Relaxed surfaces of Ti3Si2 (P4/mbm)

Miller indices refer to the conventional cell with roughly a = 6.7 Å, c = 3.4 Å. A slab's termination, or an adsorbate's site, needn't be the most stable one. Unless it was free, the lattice is the bulk crystal's, which may come from another functional.

A (001) slab (12 Si and 18 Ti atoms), relaxed in RPBE with the first 16 atoms held:
30
Lattice="6.7339 0 0 0 6.7339 0 0 0 23.3139" pbc="T T F"
Si 4.201 0.834 6.059
Si 0.834 2.533 6.059
Si 5.9 4.201 6.059
Si 2.533 5.9 6.059
Ti 0 0 6.188
Ti 3.367 3.367 6.188
Ti 2.204 1.163 7.802
Ti 5.571 2.204 7.802
Ti 1.163 4.53 7.802
Ti 4.53 5.571 7.802
Ti 0 0 9.546
Si 4.223 0.856 9.546
Si 0.856 2.511 9.546
Ti 3.367 3.367 9.546
Si 5.878 4.223 9.546
Si 2.511 5.878 9.546
Ti 2.206 1.161 11.262
Ti 5.573 2.206 11.262
Ti 1.161 4.528 11.262
Ti 4.528 5.573 11.262
Ti 0 0 12.965
Si 4.221 0.854 12.997
Si 0.854 2.513 12.997
Ti 3.367 3.367 12.965
Si 5.88 4.221 12.997
Si 2.513 5.88 12.997
Ti 2.215 1.152 14.618
Ti 5.581 2.215 14.618
Ti 1.152 4.519 14.618
Ti 4.519 5.581 14.618

A (001) slab with H added as an adsorbate (1 H, 12 Si and 18 Ti atoms), relaxed in RPBE with the first 16 atoms held:
31
Lattice="6.7339 0 0 0 6.7339 0 0 0 23.3139" pbc="T T F"
Si 4.201 0.834 6.059
Si 0.834 2.533 6.059
Si 5.9 4.201 6.059
Si 2.533 5.9 6.059
Ti 0 0 6.188
Ti 3.367 3.367 6.188
Ti 2.204 1.163 7.802
Ti 5.571 2.204 7.802
Ti 1.163 4.53 7.802
Ti 4.53 5.571 7.802
Ti 0 0 9.546
Si 4.223 0.856 9.546
Si 0.856 2.511 9.546
Ti 3.367 3.367 9.546
Si 5.878 4.223 9.546
Si 2.511 5.878 9.546
Ti 2.195 1.205 11.255
Ti 5.592 2.225 11.294
Ti 1.122 4.489 11.252
Ti 4.572 5.562 11.255
Si 2.508 5.875 12.804
Ti 0.011 0.017 12.98
Si 4.209 0.842 12.966
Ti 3.384 3.378 12.979
Si 0.878 2.528 13.107
Si 5.895 4.245 13.106
Ti 2.212 0.911 14.632
Ti 5.514 2.148 14.613
Ti 1.338 4.706 14.624
Ti 4.279 5.578 14.631
H 2.594 5.96 15.691

A (001) slab with H added as an adsorbate (1 H, 12 Si and 18 Ti atoms), relaxed in RPBE with the first 16 atoms held:
31
Lattice="6.7339 0 0 0 6.7339 0 0 0 23.3139" pbc="T T F"
Si 4.201 0.834 6.059
Si 0.834 2.533 6.059
Si 5.9 4.201 6.059
Si 2.533 5.9 6.059
Ti 0 0 6.188
Ti 3.367 3.367 6.188
Ti 2.204 1.163 7.802
Ti 5.571 2.204 7.802
Ti 1.163 4.53 7.802
Ti 4.53 5.571 7.802
Ti 0 0 9.546
Si 4.223 0.856 9.546
Si 0.856 2.511 9.546
Ti 3.367 3.367 9.546
Si 5.878 4.223 9.546
Si 2.511 5.878 9.546
Ti 2.217 1.15 11.259
Ti 5.567 2.202 11.26
Ti 1.165 4.534 11.26
Ti 4.519 5.582 11.261
Ti -0.001 0.001 12.975
Si 4.229 0.864 13.02
Si 0.862 2.504 12.954
Ti 3.366 3.368 12.975
Si 5.872 4.229 12.966
Si 2.503 5.872 13.02
Ti 2.208 1.159 14.602
Ti 5.658 2.276 14.649
Ti 1.091 4.443 14.649
Ti 4.52 5.581 14.603
H 0.045 3.322 15.819

A (001) slab with H added as an adsorbate (1 H, 12 Si and 18 Ti atoms), relaxed in RPBE with the first 16 atoms held:
31
Lattice="6.7339 0 0 0 6.7339 0 0 0 23.3139" pbc="T T F"
Si 4.201 0.834 6.059
Si 0.834 2.533 6.059
Si 5.9 4.201 6.059
Si 2.533 5.9 6.059
Ti 0 0 6.188
Ti 3.367 3.367 6.188
Ti 2.204 1.163 7.802
Ti 5.571 2.204 7.802
Ti 1.163 4.53 7.802
Ti 4.53 5.571 7.802
Ti 0 0 9.546
Si 4.223 0.856 9.546
Si 0.856 2.511 9.546
Ti 3.367 3.367 9.546
Si 5.878 4.223 9.546
Si 2.511 5.878 9.546
Ti 2.205 1.159 11.261
Ti 5.575 2.205 11.261
Ti 1.159 4.529 11.261
Ti 4.529 5.575 11.261
Ti 0 0 12.984
Si 4.207 0.87 12.993
Si 0.87 2.527 12.993
Ti 3.367 3.367 12.993
Si 5.864 4.207 12.993
Si 2.527 5.864 12.993
Ti 2.169 1.109 14.614
Ti 5.625 2.169 14.614
Ti 1.109 4.565 14.614
Ti 4.565 5.625 14.614
H 0 0 14.953

A (001) slab with S added as an adsorbate (1 S, 12 Si and 18 Ti atoms), relaxed in RPBE with the first 16 atoms held:
31
Lattice="6.7339 0 0 0 6.7339 0 0 0 23.3139" pbc="T T F"
Si 4.201 0.834 6.059
Si 0.834 2.533 6.059
Si 5.9 4.201 6.059
Si 2.533 5.9 6.059
Ti 0 0 6.188
Ti 3.367 3.367 6.188
Ti 2.204 1.163 7.802
Ti 5.571 2.204 7.802
Ti 1.163 4.53 7.802
Ti 4.53 5.571 7.802
Ti 0 0 9.546
Si 4.223 0.856 9.546
Si 0.856 2.511 9.546
Ti 3.367 3.367 9.546
Si 5.878 4.223 9.546
Si 2.511 5.878 9.546
Ti 2.209 1.164 11.266
Ti 5.57 2.209 11.266
Ti 1.164 4.525 11.266
Ti 4.525 5.57 11.266
Ti 3.367 3.367 12.912
Ti 0 0 12.994
Si 4.25 0.822 13
Si 0.822 2.484 13
Si 5.911 4.25 13
Si 2.484 5.911 13
Ti 2.295 1.265 14.632
Ti 5.469 2.295 14.632
Ti 1.265 4.439 14.632
Ti 4.439 5.469 14.632
S 3.367 3.367 15.507

A (001) slab with S added as an adsorbate (1 S, 12 Si and 18 Ti atoms), relaxed in RPBE with the first 16 atoms held:
31
Lattice="6.7339 0 0 0 6.7339 0 0 0 23.3139" pbc="T T F"
Si 4.201 0.834 6.059
Si 0.834 2.533 6.059
Si 5.9 4.201 6.059
Si 2.533 5.9 6.059
Ti 0 0 6.188
Ti 3.367 3.367 6.188
Ti 2.204 1.163 7.802
Ti 5.571 2.204 7.802
Ti 1.163 4.53 7.802
Ti 4.53 5.571 7.802
Ti 0 0 9.546
Si 4.223 0.856 9.546
Si 0.856 2.511 9.546
Ti 3.367 3.367 9.546
Si 5.878 4.223 9.546
Si 2.511 5.878 9.546
Ti 2.23 1.137 11.245
Ti 5.546 2.208 11.262
Ti 1.16 4.554 11.262
Ti 4.522 5.579 11.288
Si 0.866 2.5 12.866
Ti 6.714 0.003 12.965
Ti 3.364 3.387 12.965
Si 5.896 4.204 13.018
Si 4.205 0.877 13.052
Si 2.49 5.896 13.053
Ti 4.529 5.573 14.584
Ti 2.104 1.263 14.662
Ti 5.748 2.156 14.667
Ti 1.21 4.353 14.667
S 0.788 2.58 16.272
